Relaxed structures: Al0.5Ga0.5As0.4375Sb0.5625/AlAs0.75Sb0.25 on InP(001)

Each layer is strained to the substrate's lattice, and an alloy is one quasirandom cell.

A superlattice of the two layers (Al36As29Ga12Sb19), relaxed in r2SCAN:
96
Lattice="8.3226 0 0 0 8.3226 0 0 0 34.9714" pbc="T T T"
Ga 4.24 4.053 0.717
Ga 8.246 4.175 0.674
Ga 4.142 0.077 0.821
Al 0.013 8.309 0.77
As 6.248 4.164 2.142
Sb 2.077 4.153 2.201
As 2.073 8.318 2.191
As 6.249 8.317 2.151
Al 6.271 2.08 3.485
Ga 2.045 1.964 3.644
Al 6.163 6.246 3.552
Al 2.181 6.362 3.689
Sb 4.198 2.058 5.096
As 4.213 6.285 5.093
Sb 8.291 6.28 5.145
Sb 8.274 2.036 5.19
Ga 4.164 4.258 6.525
Al 4.266 8.229 6.637
Al 0.004 4.17 6.702
Al 8.187 8.304 6.829
Sb 2.153 4.183 8.212
Sb 6.175 4.171 8.198
Sb 2.129 8.305 8.213
As 6.159 8.3 8.214
Ga 6.128 1.979 9.675
Al 6.127 6.347 9.699
Ga 2.202 2.08 9.784
Ga 2.192 6.246 9.813
Sb 8.289 2.049 11.214
As 4.204 2.051 11.214
As 4.202 6.27 11.221
Sb 8.292 6.275 11.21
Ga 4.252 4.161 12.558
Ga 4.175 8.32 12.64
Ga 8.198 4.176 12.737
Al 8.316 8.305 12.857
Sb 2.123 4.173 14.11
As 6.164 4.189 14.132
As 2.149 8.294 14.096
As 6.178 8.3 14.138
Ga 2.136 1.961 15.522
Al 6.192 2.083 15.45
Al 6.114 6.25 15.57
Al 2.215 6.363 15.624
Sb 8.318 2.04 17.003
Sb 4.175 2.058 17.127
As 4.171 6.293 17.129
Sb 8.317 6.285 17.057
Al 0.109 4.139 18.562
Al 4.066 4.275 18.555
Al 8.296 0.026 18.693
Al 4.188 8.237 18.676
As 2.076 0.006 20.018
As 2.08 4.162 20.022
As 6.251 0.007 20.109
Sb 6.255 4.16 20.052
Al 2.093 2.075 21.422
Al 1.99 6.251 21.368
Al 6.369 6.332 21.538
Al 6.235 1.999 21.583
As 0.063 2.069 22.875
As 4.103 2.065 22.896
As 0.081 6.257 22.924
Sb 4.118 6.25 22.907
Al 0.126 0.017 24.294
Al 0.112 4.147 24.279
Al 4.036 0.101 24.38
Al 4.048 4.055 24.363
As 2.058 0.02 25.818
Sb 6.26 0.019 25.803
As 2.06 4.142 25.814
Sb 6.26 4.143 25.802
Al 2.064 2.069 27.207
Al 2.078 6.255 27.184
Al 6.254 2.082 27.412
Al 6.24 6.241 27.381
As 0.064 2.067 28.66
As 4.096 2.068 28.665
As 0.061 6.255 28.658
As 4.096 6.255 28.662
Al 0.043 0.016 30.045
Al 0.12 4.146 29.988
Al 4.03 4.16 30.014
Al 4.116 0.002 30.071
As 6.26 0.027 31.381
Sb 6.251 4.143 31.442
As 2.06 0.016 31.482
As 2.057 4.137 31.497
Al 1.979 6.245 32.816
Al 6.351 6.374 32.835
Al 6.257 1.957 32.931
Al 2.065 2.067 32.91
As 4.165 2.029 34.281
As 8.32 2.041 34.321
As 0.002 6.282 34.291
Sb 4.165 6.264 34.282
